Relaxed structures: Sb4Te2S

In Sb4Te2S, every Sb atom was replaced by As or Bi. Each began in the structure of Sb4Te2S, and the atoms and the lattice relaxed within its symmetry.

Sb4Te2S (R-3m), relaxed in rVV10 (our DFT code):
{"group": "R-3m", "cell": {"a": 4.298, "c": 41.544}, "sites": [["S", "3a", 0, 0, 0], ["Sb", "6c", 0, 0, 0.1476], ["Sb", "6c", 0, 0, 0.2931], ["Te", "6c", 0, 0, 0.4156]]}

Sb4Te2S (R-3m), relaxed in vdW-DF-cx (VASP):
{"group": "R-3m", "cell": {"a": 4.218, "c": 39.942}, "sites": [["S", "3a", 0, 0, 0], ["Sb", "6c", 0, 0, 0.1467], ["Sb", "6c", 0, 0, 0.2932], ["Te", "6c", 0, 0, 0.417]]}

Sb4Te2S (R-3m), relaxed in vdW-DF3-opt2 (Quantum ESPRESSO):
{"group": "R-3m", "cell": {"a": 4.239, "c": 40.469}, "sites": [["S", "3a", 0, 0, 0], ["Sb", "6c", 0, 0, 0.1471], ["Sb", "6c", 0, 0, 0.2931], ["Te", "6c", 0, 0, 0.4165]]}

Sb4Te2S (R-3m), relaxed in r2SCAN+D3(BJ)-ATM (our DFT code):
{"group": "R-3m", "cell": {"a": 4.193, "c": 42.216}, "sites": [["S", "3a", 0, 0, 0], ["Sb", "6c", 0, 0, 0.1481], ["Sb", "6c", 0, 0, 0.2946], ["Te", "6c", 0, 0, 0.413]]}

Sb4Te2S (R-3m), relaxed in HSE06+D3(BJ) (our DFT code):
{"group": "R-3m", "cell": {"a": 4.148, "c": 39.382}, "sites": [["S", "3a", 0, 0, 0], ["Sb", "6c", 0, 0, 0.1469], ["Sb", "6c", 0, 0, 0.2931], ["Te", "6c", 0, 0, 0.4169]]}

Sb4Te2S (R-3m), relaxed in LDA (SIESTA):
{"group": "R-3m", "cell": {"a": 4.221, "c": 39.305}, "sites": [["S", "3a", 0, 0, 0], ["Sb", "6c", 0, 0, 0.1466], ["Sb", "6c", 0, 0, 0.293], ["Te", "6c", 0, 0, 0.4177]]}

As4Te2S (R-3m), relaxed in rVV10 (our DFT code):
{"group": "R-3m", "cell": {"a": 3.957, "c": 39.881}, "sites": [["As", "6c", 0, 0, 0.1504], ["As", "6c", 0, 0, 0.2928], ["S", "3a", 0, 0, 0], ["Te", "6c", 0, 0, 0.4155]]}

As4Te2S (R-3m), relaxed in vdW-DF-cx (VASP):
{"group": "R-3m", "cell": {"a": 3.884, "c": 38.066}, "sites": [["As", "6c", 0, 0, 0.1497], ["As", "6c", 0, 0, 0.2926], ["S", "3a", 0, 0, 0], ["Te", "6c", 0, 0, 0.4176]]}

As4Te2S (R-3m), relaxed in vdW-DF3-opt2 (Quantum ESPRESSO):
{"group": "R-3m", "cell": {"a": 3.908, "c": 38.655}, "sites": [["As", "6c", 0, 0, 0.1499], ["As", "6c", 0, 0, 0.2928], ["S", "3a", 0, 0, 0], ["Te", "6c", 0, 0, 0.4168]]}

As4Te2S (R-3m), relaxed in r2SCAN+D3(BJ)-ATM (our DFT code):
{"group": "R-3m", "cell": {"a": 3.84, "c": 40.761}, "sites": [["As", "6c", 0, 0, 0.151], ["As", "6c", 0, 0, 0.2947], ["S", "3a", 0, 0, 0], ["Te", "6c", 0, 0, 0.4124]]}

As4Te2S (R-3m), relaxed in HSE06+D3(BJ) (our DFT code):
{"group": "R-3m", "cell": {"a": 3.81, "c": 37.65}, "sites": [["As", "6c", 0, 0, 0.1498], ["As", "6c", 0, 0, 0.2927], ["S", "3a", 0, 0, 0], ["Te", "6c", 0, 0, 0.417]]}

Bi4Te2S (R-3m), relaxed in rVV10 (our DFT code):
{"group": "R-3m", "cell": {"a": 4.439, "c": 41.765}, "sites": [["Bi", "6c", 0, 0, 0.1462], ["Bi", "6c", 0, 0, 0.2928], ["S", "3a", 0, 0, 0], ["Te", "6c", 0, 0, 0.4161]]}

Bi4Te2S (R-3m), relaxed in vdW-DF-cx (VASP):
{"group": "R-3m", "cell": {"a": 4.351, "c": 40.632}, "sites": [["Bi", "6c", 0, 0, 0.1457], ["Bi", "6c", 0, 0, 0.293], ["S", "3a", 0, 0, 0], ["Te", "6c", 0, 0, 0.4169]]}

Bi4Te2S (R-3m), relaxed in vdW-DF3-opt2 (Quantum ESPRESSO):
{"group": "R-3m", "cell": {"a": 4.375, "c": 40.992}, "sites": [["Bi", "6c", 0, 0, 0.1459], ["Bi", "6c", 0, 0, 0.2929], ["S", "3a", 0, 0, 0], ["Te", "6c", 0, 0, 0.4165]]}

Bi4Te2S (R-3m), relaxed in r2SCAN+D3(BJ)-ATM (our DFT code):
{"group": "R-3m", "cell": {"a": 4.345, "c": 42.272}, "sites": [["Bi", "6c", 0, 0, 0.1468], ["Bi", "6c", 0, 0, 0.2936], ["S", "3a", 0, 0, 0], ["Te", "6c", 0, 0, 0.4141]]}

Bi4Te2S (R-3m), relaxed in HSE06+D3(BJ) (our DFT code):
{"group": "R-3m", "cell": {"a": 4.286, "c": 40.121}, "sites": [["Bi", "6c", 0, 0, 0.1458], ["Bi", "6c", 0, 0, 0.2927], ["S", "3a", 0, 0, 0], ["Te", "6c", 0, 0, 0.417]]}

Bi4Te2S (R-3m), relaxed in LDA (SIESTA):
{"group": "R-3m", "cell": {"a": 4.349, "c": 40.011}, "sites": [["Bi", "6c", 0, 0, 0.1456], ["Bi", "6c", 0, 0, 0.2928], ["S", "3a", 0, 0, 0], ["Te", "6c", 0, 0, 0.4175]]}

Bi4Te2S (R-3m), held on the lattice of Sb4Te2S, relaxed in r2SCAN+D3(BJ) (our DFT code):
{"group": "R-3m", "cell": {"a": 4.192, "c": 41.864}, "sites": [["Bi", "6c", 0, 0, 0.146], ["Bi", "6c", 0, 0, 0.2928], ["S", "3a", 0, 0, 0], ["Te", "6c", 0, 0, 0.4166]]}

Bi4Te2S (R-3m), held on the lattice of Sb4Te2S, relaxed in rVV10 (our DFT code):
{"group": "R-3m", "cell": {"a": 4.298, "c": 41.538}, "sites": [["Bi", "6c", 0, 0, 0.1455], ["Bi", "6c", 0, 0, 0.2924], ["S", "3a", 0, 0, 0], ["Te", "6c", 0, 0, 0.4177]]}

Bi4Te2S (R-3m), held on the lattice of Sb4Te2S, relaxed in vdW-DF-cx (VASP):
{"group": "R-3m", "cell": {"a": 4.218, "c": 39.934}, "sites": [["Bi", "6c", 0, 0, 0.1448], ["Bi", "6c", 0, 0, 0.2925], ["S", "3a", 0, 0, 0], ["Te", "6c", 0, 0, 0.4189]]}

Bi4Te2S (R-3m), held on the lattice of Sb4Te2S, relaxed in vdW-DF3-opt2 (Quantum ESPRESSO):
{"group": "R-3m", "cell": {"a": 4.239, "c": 40.47}, "sites": [["Bi", "6c", 0, 0, 0.1451], ["Bi", "6c", 0, 0, 0.2924], ["S", "3a", 0, 0, 0], ["Te", "6c", 0, 0, 0.4185]]}

Bi4Te2S (R-3m), held on the lattice of Sb4Te2S, relaxed in r2SCAN+D3(BJ)-ATM (our DFT code):
{"group": "R-3m", "cell": {"a": 4.193, "c": 42.213}, "sites": [["Bi", "6c", 0, 0, 0.1461], ["Bi", "6c", 0, 0, 0.2929], ["S", "3a", 0, 0, 0], ["Te", "6c", 0, 0, 0.4162]]}

Bi4Te2S (R-3m), held on the lattice of Sb4Te2S, relaxed in HSE06+D3(BJ) (our DFT code):
{"group": "R-3m", "cell": {"a": 4.147, "c": 39.383}, "sites": [["Bi", "6c", 0, 0, 0.1449], ["Bi", "6c", 0, 0, 0.2923], ["S", "3a", 0, 0, 0], ["Te", "6c", 0, 0, 0.419]]}
